Relaxed structures: LaScO3/BaZr0.5Sn0.5O3 on BaZr0.5Sn0.5O3(001)

Each layer is strained to the substrate's lattice, and an alloy is one ordered cell. In a superlattice, the layers' middles were held while the interfaces relaxed.

Bulk LaScO3, strained in its (001) plane, started from a⁻a⁻c⁺ tilts (LaScO3), relaxed in r2SCAN:
{"group": "Pnma", "cell": {"a": 5.895, "b": 7.929, "c": 5.895}, "sites": [["La", "4c", 0.0436, 0.75, 0.4932], ["O", "4c", 0.0366, 0.25, 0.1021], ["O", "8d", 0.2025, 0.0517, 0.705], ["Sc", "4a", 0, 0, 0]]}

Bulk LaScO3, strained in its (001) plane, started from a⁻a⁻c⁻ tilts (LaScO3), relaxed in r2SCAN:
{"group": "C2/c", "cell": {"a": 9.86, "b": 5.895, "c": 5.895, "beta": 126.24}, "sites": [["La", "4e", 0, 0.2405, 0.75], ["O", "4e", 0, 0.1645, 0.25], ["O", "8f", 0.2126, 0.444, 0.1574], ["Sc", "4d", 0.25, 0.25, 0.5]]}

A superlattice of the two layers (11 Ba, 13 La, 72 O, 13 Sc, 5 Sn and 6 Zr atoms), relaxed in r2SCAN:
120
Lattice="5.895 0 0 0 5.895 0 0.0005 0 48.6695" pbc="T T T"
Zr 5.848 0.033 0.014
Sc 2.997 2.994 0.003
O 4.684 4.175 0.147
O 4.189 1.221 0.151
O 0.167 0.008 2.094
Ba 0.003 2.933 2.131
O 2.782 2.966 2.087
Ba 2.957 5.87 2.132
O 4.453 1.47 4.104
O 4.421 4.44 4.105
O 1.494 1.428 4.241
Zr 2.934 2.94 4.155
O 1.441 4.398 4.244
Sn 0.013 5.888 4.175
O 5.847 5.893 6.24
O 2.989 2.946 6.266
Ba 5.892 2.944 6.256
Ba 2.953 5.891 6.256
Zr 0 0 8.328
O 1.483 1.482 8.324
O 4.413 1.482 8.332
Sn 2.948 2.947 8.328
O 1.482 4.413 8.324
O 4.413 4.413 8.332
O 0.006 0 10.421
Ba 2.947 0 10.41
Ba 0.001 2.947 10.41
O 2.942 2.948 10.398
Sn 0 0 12.492
O 1.466 1.465 12.496
O 4.43 1.466 12.488
Zr 2.948 2.947 12.492
O 1.465 4.429 12.496
O 4.43 4.43 12.488
Ba 2.948 0 14.574
O 5.89 0 14.562
Ba 0 2.948 14.573
O 2.953 2.947 14.585
O 1.476 1.483 16.61
O 1.473 4.414 16.598
O 4.412 1.488 16.708
Sn 2.933 2.951 16.654
O 4.408 4.415 16.701
Zr 0.013 5.894 16.655
Ba 2.949 0.015 18.733
Ba 5.885 2.947 18.71
O 2.799 2.962 18.718
O 0.141 5.882 18.758
O 4.419 1.465 20.619
O 4.439 4.426 20.673
Sn 5.88 0.016 20.83
Zr 2.978 2.984 20.815
O 1.496 1.438 21.01
O 1.522 4.502 21.04
O 5.439 0.015 22.84
O 3.238 2.74 22.838
Ba 0.024 3.015 22.889
La 2.971 0.238 22.954
O 1.856 4.752 24.506
O 1.359 1.63 24.633
Sc 2.949 2.942 24.908
Sc 0.076 5.862 24.893
O 4.228 1.215 25.206
O 4.698 4.165 25.277
La 3.004 5.661 26.823
O 0.591 0.167 26.881
La 5.872 2.678 26.87
O 2.358 3.193 26.873
O 4.166 1.202 28.408
O 4.701 4.131 28.447
Sc 2.959 2.961 28.849
Sc 0.005 5.887 28.85
O 1.21 1.757 29.242
O 1.742 4.698 29.278
La 2.907 0.259 30.828
O 3.553 2.726 30.83
La 0.045 3.206 30.824
O 5.29 5.682 30.832
O 1.209 1.754 32.402
O 1.74 4.701 32.402
Sc 0.001 0 32.812
Sc 2.948 2.947 32.812
O 4.156 1.194 33.222
O 4.687 4.141 33.222
O 0.602 0.216 34.794
La 5.855 2.691 34.794
O 2.346 3.163 34.794
La 2.988 5.638 34.794
O 4.156 1.194 36.367
O 4.687 4.141 36.367
Sc 0.001 0 36.776
Sc 2.948 2.947 36.776
O 1.209 1.754 37.186
O 1.74 4.701 37.186
La 2.908 0.257 38.759
O 3.55 2.732 38.759
La 0.041 3.204 38.759
O 5.294 5.679 38.759
O 1.211 1.755 40.326
O 1.737 4.703 40.325
Sc 0.003 0.004 40.732
Sc 2.946 2.951 40.735
O 4.163 1.202 41.151
O 4.682 4.151 41.153
O 0.611 0.222 42.709
La 5.85 2.692 42.715
O 2.341 3.169 42.712
La 2.996 5.642 42.717
O 4.155 1.188 44.296
O 4.701 4.134 44.305
Sc 2.933 2.955 44.693
Sc 0.021 5.892 44.675
O 1.205 1.755 45.108
O 1.748 4.713 45.1
La 2.918 0.277 46.687
O 3.503 2.749 46.654
La 0.004 3.187 46.685
O 5.348 5.717 46.657
O 1.27 1.652 48.291
O 1.655 4.633 48.295
